Relaxed crystal structures

ScCoSi3 (Cmmm), relaxed in PBE:
{"group": "Cmmm", "cell": {"a": 3.836, "b": 20.826, "c": 3.822}, "sites": [["Sc", "4j", 0, 0.169, 0.5], ["Co", "4i", 0, 0.3885, 0], ["Si", "4i", 0, 0.2837, 0], ["Si", "4i", 0, 0.057, 0], ["Si", "4j", 0, 0.4432, 0.5]]}
